Relaxed structures: P42/mnm MgF2(110) on P4mm PbTiO3(100)

4 cells of MgF2(110) on 5 of PbTiO3(100), with [1-1-2] along [02-1]; the film is strained by +3.4% and −0.8% in the plane and −0.5% along its normal. The learned potential PET-MAD placed the film on the substrate, for up to three pairs of terminations. DFT then relaxed up to 6 Å on each side of the interface, with the rest of the substrate held and the rest of the film rigid, and the same atoms of each slab alone.

The interface (96 F, 48 Mg, 75 O, 25 Pb and 25 Ti atoms), relaxed in r2SCAN+rVV10:
269
Lattice="-7.7907 4.1329 0 -3.8953 -8.2659 0 0 0 51.2" pbc="T T F"
O -5.845 -5.685 6.708
Pb -7.781 -4.306 6.72
Pb -3.886 -4.306 6.72
O -9.741 -1.552 6.708
O -5.845 -1.552 6.708
O -1.95 -1.552 6.708
Pb -7.781 -0.173 6.72
Pb -3.886 -0.173 6.72
O -5.845 2.581 6.708
Pb -7.781 3.959 6.72
Ti -5.839 -6.052 8.556
O -7.793 -5.687 8.588
O -3.898 -5.687 8.588
O -9.745 -3.694 8.569
O -5.849 -3.694 8.569
O -1.954 -3.694 8.569
Ti -9.735 -1.919 8.556
Ti -5.839 -1.919 8.556
Ti -1.944 -1.919 8.556
O -7.793 -1.554 8.588
O -3.898 -1.554 8.588
O -5.849 0.439 8.569
O -1.954 0.439 8.569
Ti -5.839 2.214 8.556
O -7.793 2.578 8.588
O -5.847 -5.707 10.56
Pb -7.783 -4.147 10.584
Pb -3.887 -4.147 10.584
O -9.742 -1.575 10.56
O -5.847 -1.575 10.56
O -1.951 -1.575 10.56
Pb -7.783 -0.014 10.584
Pb -3.887 -0.015 10.584
O -5.847 2.558 10.56
Pb -7.783 4.118 10.584
Ti -5.843 -6.035 12.494
O -7.791 -5.723 12.494
O -3.895 -5.723 12.494
O -9.738 -3.69 12.494
O -5.843 -3.69 12.494
O -1.948 -3.69 12.494
Ti -9.738 -1.902 12.494
Ti -5.843 -1.902 12.494
Ti -1.948 -1.902 12.494
O -7.791 -1.59 12.494
O -3.895 -1.59 12.494
O -5.843 0.443 12.494
O -1.948 0.443 12.494
Ti -5.843 2.231 12.494
O -7.791 2.542 12.494
Pb -3.895 -8.25 14.442
O -5.843 -5.723 14.442
Pb -7.791 -4.117 14.442
Pb -3.895 -4.117 14.442
O -9.738 -1.59 14.442
O -5.843 -1.59 14.442
O -1.948 -1.59 14.442
Pb -7.791 0.016 14.442
Pb -3.895 0.016 14.442
O -5.843 2.542 14.442
Ti -5.843 -6.035 16.39
O -7.791 -5.723 16.39
O -3.895 -5.723 16.39
O -9.738 -3.69 16.39
O -5.843 -3.69 16.39
O -1.948 -3.69 16.39
Ti -9.738 -1.902 16.39
Ti -5.843 -1.902 16.39
Ti -1.948 -1.902 16.39
O -7.791 -1.59 16.39
O -3.895 -1.59 16.39
O -5.843 0.443 16.39
O -1.948 0.443 16.39
Ti -5.843 2.231 16.39
O -7.791 2.542 16.39
Pb -3.895 -8.25 18.337
O -5.843 -5.723 18.337
Pb -7.791 -4.117 18.337
Pb -3.895 -4.117 18.337
O -9.738 -1.59 18.337
O -5.843 -1.59 18.337
O -1.948 -1.59 18.337
Pb -7.791 0.016 18.337
Pb -3.895 0.016 18.337
O -5.843 2.542 18.337
O -9.739 -3.704 20.221
O -5.834 -3.693 20.193
Ti -1.937 -1.907 20.249
O -3.897 -1.563 20.238
Ti -5.833 -6.008 20.257
O -7.81 -5.706 20.287
O -3.891 -5.734 20.256
O -1.961 -3.681 20.297
Ti -9.726 -1.94 20.282
Ti -5.849 -1.936 20.27
O -7.763 -1.61 20.307
O -1.976 0.474 20.3
Ti -5.838 2.279 20.275
O -7.808 2.551 20.296
O -5.804 0.494 20.362
Pb -3.873 0.13 22.076
O -5.892 -5.632 22.167
Pb -3.861 -4.133 22.244
O -9.79 -1.761 22.226
O -2.037 -1.579 22.224
O -5.657 -1.845 22.307
Pb -7.855 0.125 22.341
O -5.846 2.67 22.275
Pb -11.649 -4.063 22.387
Pb -7.762 -4.04 22.372
O -5.819 0.413 23.84
O -3.999 -5.788 23.95
O -1.973 -3.649 23.888
Ti -5.828 -6.164 24.02
O -7.764 -5.714 23.983
Ti -1.958 -1.885 24.044
O -7.858 -1.479 24.024
Ti -5.775 -1.667 24.138
O -1.937 0.36 24.067
Ti -5.777 2.154 24.103
Ti -9.696 -1.799 24.154
O -7.765 2.551 24.205
O -9.681 -3.493 24.734
O -3.795 -1.618 24.655
O -6.113 -3.186 24.892
F -5.772 -5.782 25.948
F -2.557 -5.108 25.91
F -7.605 0.411 25.943
F -4.945 1.578 25.949
F -1.86 -2.311 26.669
Mg -3.756 -1.685 26.796
F -5.627 -1.074 26.778
Mg -9.591 -3.716 26.865
Mg -6.59 -2.928 26.893
F -3.716 -7.227 26.996
F -8.388 -2.086 27.017
F -2.676 0.045 26.956
Mg -7.237 -6.365 27.135
Mg -4.18 -5.333 27.09
F -7.787 -4.507 27.075
F -4.655 -3.452 27.096
Mg -0.815 -0.642 27.084
Mg -9 -0.184 27.066
F -6.787 2.82 27.07
Mg -6.247 0.852 27.166
F -2.696 -4.79 28.338
F -5.691 -5.853 28.355
F -7.677 0.386 28.418
F -4.733 1.271 28.383
F -9.609 -3.735 28.948
F -6.617 -2.77 28.94
F -3.714 -1.67 28.906
F -0.843 -0.702 29.007
Mg -8.114 -3.259 30.217
Mg -5.185 -2.234 30.222
F -3.825 -6.54 30.271
Mg -5.687 -5.836 30.296
F -7.562 -5.155 30.254
Mg -2.753 -4.818 30.289
Mg -11.029 -4.29 30.264
F -4.61 -4.115 30.272
F -1.717 -3.078 30.306
F -8.682 -1.378 30.295
Mg -2.297 -1.196 30.277
F -5.779 -0.355 30.289
Mg -7.641 0.354 30.331
F -2.847 0.695 30.298
Mg -4.714 1.374 30.314
F -6.57 2.085 30.285
F -9.579 -3.781 31.55
F -6.658 -2.747 31.55
F -3.736 -1.714 31.55
F -0.815 -0.681 31.55
F -5.684 -5.847 32.241
F -2.763 -4.814 32.241
F -7.632 0.352 32.241
F -4.71 1.385 32.241
F -3.65 -7.219 33.507
Mg -7.145 -6.364 33.508
Mg -4.223 -5.33 33.508
F -7.718 -4.475 33.509
Mg -9.579 -3.781 33.508
F -4.796 -3.442 33.509
Mg -6.658 -2.748 33.508
F -1.875 -2.409 33.509
F -8.519 -2.053 33.507
Mg -3.736 -1.714 33.508
F -5.598 -1.02 33.507
Mg -0.815 -0.681 33.508
Mg -9.093 -0.164 33.508
F -2.676 0.013 33.507
Mg -6.171 0.869 33.508
F -6.744 2.757 33.509
F -5.684 -5.847 34.776
F -2.763 -4.814 34.776
F -7.632 0.352 34.776
F -4.71 1.386 34.776
F -9.579 -3.781 35.466
F -6.658 -2.747 35.466
F -3.736 -1.714 35.466
F -0.815 -0.681 35.466
F -3.823 -6.542 36.734
Mg -5.684 -5.847 36.733
F -7.546 -5.153 36.732
Mg -2.763 -4.814 36.733
Mg -11.04 -4.297 36.733
F -4.624 -4.119 36.732
Mg -8.119 -3.264 36.733
F -1.703 -3.086 36.732
Mg -5.197 -2.231 36.733
F -8.692 -1.375 36.734
Mg -2.276 -1.198 36.733
F -5.77 -0.342 36.734
Mg -7.632 0.352 36.733
F -2.849 0.691 36.734
Mg -4.71 1.385 36.733
F -6.572 2.08 36.732
F -9.579 -3.781 38.001
F -6.658 -2.747 38.001
F -3.736 -1.714 38.001
F -0.815 -0.681 38.001
F -5.684 -5.847 38.691
F -2.763 -4.814 38.691
F -7.632 0.352 38.691
F -4.71 1.385 38.691
Mg -7.146 -6.362 39.928
Mg -4.224 -5.329 39.928
Mg -9.094 -0.163 39.928
Mg -6.172 0.87 39.928
F -3.653 -7.21 39.97
F -7.719 -4.483 39.968
Mg -9.581 -3.781 40.007
F -4.797 -3.45 39.968
Mg -6.66 -2.748 40.007
F -1.876 -2.416 39.968
F -8.523 -2.044 39.97
Mg -3.738 -1.715 40.007
F -5.601 -1.011 39.97
Mg -0.817 -0.681 40.007
F -2.679 0.022 39.97
F -6.745 2.75 39.968
F -5.687 -5.841 41.214
F -2.765 -4.808 41.214
F -7.634 0.359 41.214
F -4.713 1.392 41.214
F -9.576 -3.786 41.97
F -6.655 -2.753 41.97
F -3.733 -1.72 41.97
F -0.812 -0.687 41.97
Mg -5.686 -5.847 43.12
Mg -2.764 -4.814 43.12
Mg -7.633 0.353 43.12
Mg -4.712 1.386 43.12
F -3.843 -6.492 43.321
F -7.529 -5.203 43.327
F -4.608 -4.17 43.327
F -1.686 -3.137 43.327
F -8.712 -1.326 43.321
F -5.79 -0.293 43.321
F -2.869 0.74 43.321
F -6.555 2.03 43.327
Mg -11.038 -4.297 43.377
Mg -8.116 -3.263 43.377
Mg -5.195 -2.23 43.377
Mg -2.273 -1.197 43.377
F -9.577 -3.778 44.505
F -6.656 -2.744 44.505
F -3.734 -1.711 44.505
F -0.813 -0.678 44.505

The strained slab of P42/mnm MgF2(110) alone (96 F and 48 Mg atoms), relaxed in r2SCAN+rVV10:
144
Lattice="-7.7907 4.1329 0 -3.8953 -8.2659 0 0 0 32" pbc="T T F"
F -5.685 -5.848 6.622
F -2.764 -4.815 6.622
F -7.633 0.351 6.622
F -4.711 1.384 6.622
Mg -7.145 -6.366 7.733
Mg -4.224 -5.332 7.733
Mg -9.093 -0.167 7.733
Mg -6.172 0.866 7.733
F -3.633 -7.272 7.801
F -7.736 -4.427 7.804
F -4.815 -3.393 7.804
F -1.893 -2.36 7.804
F -8.502 -2.106 7.8
F -5.58 -1.073 7.8
F -2.658 -0.039 7.801
F -6.762 2.806 7.804
Mg -9.58 -3.783 7.995
Mg -6.658 -2.749 7.995
Mg -3.736 -1.716 7.995
Mg -0.815 -0.683 7.995
F -5.684 -5.851 9.151
F -2.762 -4.818 9.151
F -7.632 0.349 9.151
F -4.71 1.382 9.151
F -9.58 -3.781 9.905
F -6.658 -2.748 9.905
F -3.737 -1.714 9.905
F -0.815 -0.681 9.905
Mg -5.684 -5.849 11.112
Mg -2.762 -4.816 11.112
Mg -7.632 0.35 11.112
Mg -4.71 1.384 11.112
F -3.821 -6.551 11.151
F -7.547 -5.146 11.15
Mg -11.04 -4.299 11.19
F -4.626 -4.113 11.15
Mg -8.118 -3.265 11.19
F -1.704 -3.08 11.15
Mg -5.197 -2.232 11.19
F -8.69 -1.385 11.151
Mg -2.276 -1.199 11.19
F -5.768 -0.352 11.152
F -2.847 0.682 11.152
F -6.573 2.086 11.15
F -9.579 -3.783 12.427
F -6.657 -2.75 12.427
F -3.736 -1.716 12.427
F -0.814 -0.683 12.427
F -5.683 -5.849 13.118
F -2.762 -4.816 13.118
F -7.631 0.35 13.118
F -4.71 1.383 13.118
F -3.65 -7.221 14.384
Mg -7.144 -6.366 14.385
Mg -4.223 -5.333 14.385
F -7.717 -4.477 14.386
Mg -9.579 -3.783 14.385
F -4.796 -3.444 14.386
Mg -6.657 -2.75 14.385
F -1.874 -2.411 14.386
F -8.519 -2.055 14.384
Mg -3.736 -1.717 14.385
F -5.597 -1.022 14.384
Mg -0.814 -0.683 14.385
Mg -9.092 -0.167 14.385
F -2.676 0.011 14.384
Mg -6.17 0.867 14.385
F -6.743 2.755 14.386
F -5.684 -5.849 15.653
F -2.762 -4.816 15.653
F -7.631 0.35 15.653
F -4.71 1.383 15.653
F -9.579 -3.783 16.343
F -6.657 -2.75 16.343
F -3.736 -1.716 16.343
F -0.814 -0.683 16.343
F -3.822 -6.544 17.611
Mg -5.684 -5.85 17.61
F -7.545 -5.155 17.61
Mg -2.762 -4.816 17.61
Mg -11.04 -4.3 17.611
F -4.623 -4.122 17.61
Mg -8.118 -3.266 17.611
F -1.702 -3.088 17.61
Mg -5.197 -2.233 17.611
F -8.691 -1.378 17.611
Mg -2.275 -1.2 17.611
F -5.77 -0.344 17.611
Mg -7.631 0.35 17.61
F -2.848 0.689 17.611
Mg -4.71 1.383 17.61
F -6.571 2.078 17.61
F -9.579 -3.783 18.878
F -6.657 -2.75 18.878
F -3.736 -1.716 18.878
F -0.814 -0.683 18.878
F -5.683 -5.849 19.568
F -2.762 -4.816 19.568
F -7.631 0.35 19.568
F -4.71 1.383 19.568
F -3.653 -7.212 20.847
Mg -7.145 -6.365 20.805
Mg -4.224 -5.331 20.805
F -7.718 -4.485 20.845
F -4.797 -3.452 20.845
F -1.875 -2.419 20.845
F -8.522 -2.046 20.847
F -5.6 -1.013 20.847
Mg -9.093 -0.165 20.805
F -2.679 0.02 20.847
Mg -6.171 0.868 20.805
F -6.744 2.748 20.845
Mg -9.581 -3.783 20.884
Mg -6.659 -2.75 20.884
Mg -3.738 -1.717 20.884
Mg -0.816 -0.683 20.884
F -5.686 -5.843 22.091
F -2.764 -4.81 22.091
F -7.634 0.356 22.091
F -4.712 1.389 22.091
F -9.575 -3.788 22.847
F -6.654 -2.755 22.847
F -3.732 -1.722 22.847
F -0.811 -0.689 22.847
Mg -5.685 -5.849 23.997
Mg -2.764 -4.816 23.997
Mg -7.633 0.351 23.997
Mg -4.711 1.384 23.997
F -3.842 -6.495 24.198
F -7.529 -5.205 24.204
F -4.607 -4.172 24.204
F -1.685 -3.139 24.204
F -8.711 -1.328 24.198
F -5.79 -0.295 24.198
F -2.868 0.738 24.198
F -6.555 2.027 24.204
Mg -11.037 -4.299 24.254
Mg -8.116 -3.266 24.254
Mg -5.194 -2.232 24.254
Mg -2.273 -1.199 24.254
F -9.577 -3.78 25.382
F -6.655 -2.747 25.382
F -3.734 -1.714 25.382
F -0.812 -0.68 25.382

The interface (96 F, 48 Mg, 75 O, 25 Pb and 25 Ti atoms), relaxed in r2SCAN+rVV10:
269
Lattice="-7.7907 4.1329 0 -3.8953 -8.2659 0 0 0 51.84" pbc="T T F"
O -7.788 -5.756 6.608
O -3.892 -5.756 6.608
O -7.788 -1.623 6.608
O -3.892 -1.623 6.608
O -7.788 2.51 6.608
O -9.738 -3.665 6.718
O -5.842 -3.665 6.718
O -1.947 -3.665 6.718
O -5.842 0.468 6.718
O -1.947 0.468 6.718
Ti -5.845 -6.03 6.797
Ti -9.741 -1.897 6.797
Ti -5.845 -1.897 6.797
Ti -1.95 -1.897 6.797
Ti -5.845 2.236 6.797
Pb -3.896 -8.19 8.461
Pb -7.791 -4.057 8.461
Pb -3.896 -4.057 8.461
Pb -7.791 0.076 8.461
Pb -3.896 0.076 8.461
O -5.843 -5.753 8.606
O -9.738 -1.62 8.606
O -5.843 -1.62 8.606
O -1.948 -1.62 8.606
O -5.843 2.512 8.606
Ti -5.849 -6.039 10.592
O -7.79 -5.717 10.569
O -3.894 -5.717 10.569
O -9.74 -3.671 10.572
O -5.845 -3.671 10.572
O -1.949 -3.671 10.572
Ti -9.745 -1.906 10.592
Ti -5.849 -1.906 10.592
Ti -1.954 -1.906 10.592
O -7.79 -1.584 10.569
O -3.894 -1.584 10.569
O -5.844 0.461 10.572
O -1.949 0.462 10.572
Ti -5.849 2.227 10.592
O -7.79 2.549 10.569
Pb -3.895 -8.25 12.505
O -5.843 -5.723 12.505
Pb -7.791 -4.117 12.505
Pb -3.895 -4.117 12.505
O -9.738 -1.59 12.505
O -5.843 -1.59 12.505
O -1.948 -1.59 12.505
Pb -7.791 0.016 12.505
Pb -3.895 0.016 12.505
O -5.843 2.542 12.505
Ti -5.843 -6.035 14.453
O -7.791 -5.723 14.453
O -3.895 -5.723 14.453
O -9.738 -3.69 14.453
O -5.843 -3.69 14.453
O -1.948 -3.69 14.453
Ti -9.738 -1.902 14.453
Ti -5.843 -1.902 14.453
Ti -1.948 -1.902 14.453
O -7.791 -1.59 14.453
O -3.895 -1.59 14.453
O -5.843 0.443 14.453
O -1.948 0.443 14.453
Ti -5.843 2.231 14.453
O -7.791 2.542 14.453
Pb -3.895 -8.25 16.401
O -5.843 -5.723 16.401
Pb -7.791 -4.117 16.401
Pb -3.895 -4.117 16.401
O -9.738 -1.59 16.401
O -5.843 -1.59 16.401
O -1.948 -1.59 16.401
Pb -7.791 0.016 16.401
Pb -3.895 0.016 16.401
O -5.843 2.542 16.401
Ti -5.843 -6.035 18.348
O -7.791 -5.723 18.348
O -3.895 -5.723 18.348
O -9.738 -3.69 18.348
O -5.843 -3.69 18.348
O -1.948 -3.69 18.348
Ti -9.738 -1.902 18.348
Ti -5.843 -1.902 18.348
Ti -1.948 -1.902 18.348
O -7.791 -1.59 18.348
O -3.895 -1.59 18.348
O -5.843 0.443 18.348
O -1.948 0.443 18.348
Ti -5.843 2.231 18.348
O -7.791 2.542 18.348
O -5.843 -5.726 20.288
Pb -7.802 -4.147 20.257
Pb -3.887 -4.137 20.265
O -9.745 -1.572 20.276
O -5.833 -1.565 20.277
O -1.943 -1.577 20.292
Pb -7.778 0.004 20.259
Pb -3.905 -0.011 20.264
Pb -0.019 -0.021 20.258
O -5.845 2.546 20.293
O -7.782 -1.564 22.204
O -3.899 -1.576 22.239
Ti -5.836 -6.033 22.282
O -7.789 -5.691 22.279
O -3.884 -5.692 22.258
O -9.69 -3.712 22.272
O -5.874 -3.718 22.251
O -1.96 -3.692 22.265
Ti -9.711 -1.925 22.256
Ti -5.846 -1.943 22.278
Ti -1.981 -1.922 22.317
O -1.906 0.436 22.31
O -5.824 0.46 22.293
Ti -5.87 2.246 22.321
O -7.8 2.578 22.271
O -5.816 -5.668 24.126
Pb -7.801 -4.296 24.09
O -9.704 -1.561 24.092
O -5.87 -1.597 24.123
Pb -7.784 -0.141 24.112
Pb -4.002 -0.109 24.112
Pb -0.133 -0.093 24.08
Pb -3.843 -4.391 24.181
O -1.952 -1.584 24.2
O -5.836 2.607 24.185
F -3.564 -6.072 26.425
F -8.306 -1.019 26.504
F -5.462 0.103 26.52
F -2.551 0.961 26.487
Mg -9.848 -1.505 27.541
Mg -4.996 -6.659 27.552
F -8.44 -5.752 27.634
F -5.586 -4.726 27.582
F -2.63 -3.694 27.55
F -9.271 -3.435 27.564
F -3.445 -1.368 27.64
F -0.449 -0.322 27.55
F -7.528 1.459 27.605
F -6.315 -2.381 27.677
Mg -1.579 -1.982 27.692
Mg -6.896 -0.46 27.667
Mg -3.997 0.577 27.663
Mg -6.41 3.113 27.719
Mg -7.413 -4.043 27.776
Mg -4.483 -3.06 27.763
F -3.516 -6.134 28.939
F -8.398 -0.985 28.978
F -5.458 0.081 29.011
F -2.52 1.099 28.984
F -7.409 -4.066 29.696
F -4.474 -3.065 29.689
F -1.564 -2 29.651
F -6.426 3.15 29.664
Mg -3.51 -6.136 30.91
Mg -8.383 -0.977 30.93
Mg -2.53 1.095 30.935
F -4.562 -7.873 30.951
F -5.372 -5.437 30.954
Mg -8.871 -4.59 30.974
F -2.451 -4.404 30.952
Mg -5.942 -3.555 30.98
F -9.443 -2.711 30.951
Mg -3.016 -2.522 30.965
F -6.514 -1.672 30.954
F -3.593 -0.64 30.955
Mg -5.457 0.064 30.952
F -7.326 0.761 30.954
F -4.394 1.797 30.961
Mg -7.894 2.643 30.956
F -7.405 -4.07 32.224
F -4.483 -3.037 32.224
F -1.562 -2.004 32.224
F -6.431 3.162 32.224
F -3.509 -6.137 32.915
F -8.378 -0.971 32.915
F -5.457 0.063 32.915
F -2.535 1.096 32.915
Mg -4.97 -6.654 34.182
F -8.465 -5.798 34.183
F -5.543 -4.765 34.183
Mg -7.405 -4.071 34.182
F -2.622 -3.732 34.183
F -9.266 -3.376 34.181
Mg -4.483 -3.037 34.182
F -6.345 -2.343 34.181
Mg -1.562 -2.004 34.182
Mg -9.839 -1.487 34.182
F -3.423 -1.309 34.181
Mg -6.918 -0.454 34.182
F -0.502 -0.276 34.181
Mg -3.996 0.579 34.182
F -7.491 1.434 34.183
Mg -6.431 3.162 34.182
F -3.509 -6.137 35.45
F -8.379 -0.971 35.45
F -5.457 0.063 35.45
F -2.536 1.096 35.45
F -7.405 -4.07 36.14
F -4.483 -3.037 36.14
F -1.562 -2.004 36.14
F -6.431 3.162 36.14
F -4.569 -7.865 37.408
Mg -3.509 -6.137 37.408
F -5.371 -5.442 37.407
Mg -8.866 -4.587 37.408
F -2.449 -4.409 37.407
Mg -5.944 -3.554 37.408
F -9.438 -2.698 37.408
Mg -3.022 -2.521 37.408
F -6.517 -1.665 37.408
Mg -8.379 -0.971 37.408
F -3.595 -0.632 37.408
Mg -5.457 0.062 37.408
F -7.318 0.757 37.407
Mg -2.536 1.096 37.408
F -4.397 1.79 37.407
Mg -7.892 2.646 37.408
F -7.405 -4.07 38.675
F -4.483 -3.037 38.675
F -1.562 -2.004 38.675
F -6.431 3.162 38.675
F -3.509 -6.137 39.365
F -8.378 -0.971 39.365
F -5.457 0.063 39.365
F -2.535 1.096 39.365
Mg -4.971 -6.652 40.602
F -8.466 -5.806 40.642
F -5.544 -4.773 40.642
F -2.622 -3.739 40.642
F -9.269 -3.367 40.644
F -6.348 -2.334 40.644
Mg -9.84 -1.486 40.602
F -3.426 -1.301 40.644
Mg -6.919 -0.453 40.602
F -0.505 -0.267 40.644
Mg -3.997 0.581 40.602
F -7.492 1.427 40.642
Mg -7.407 -4.071 40.681
Mg -4.485 -3.038 40.681
Mg -1.564 -2.004 40.681
Mg -6.433 3.162 40.681
F -3.512 -6.131 41.888
F -8.381 -0.964 41.888
F -5.459 0.069 41.888
F -2.538 1.102 41.888
F -7.401 -4.076 42.645
F -4.48 -3.043 42.645
F -1.558 -2.01 42.645
F -6.427 3.157 42.645
Mg -3.511 -6.136 43.794
Mg -8.38 -0.97 43.794
Mg -5.459 0.063 43.794
Mg -2.537 1.096 43.794
F -4.589 -7.815 43.995
F -5.354 -5.493 44.001
F -2.433 -4.46 44.001
F -9.459 -2.649 43.995
F -6.537 -1.616 43.995
F -3.615 -0.583 43.995
F -7.302 0.707 44.001
F -4.38 1.74 44.001
Mg -8.863 -4.586 44.051
Mg -5.941 -3.553 44.051
Mg -3.02 -2.52 44.051
Mg -7.889 2.646 44.051
F -7.403 -4.067 45.179
F -4.481 -3.034 45.179
F -1.56 -2.001 45.179
F -6.429 3.165 45.179
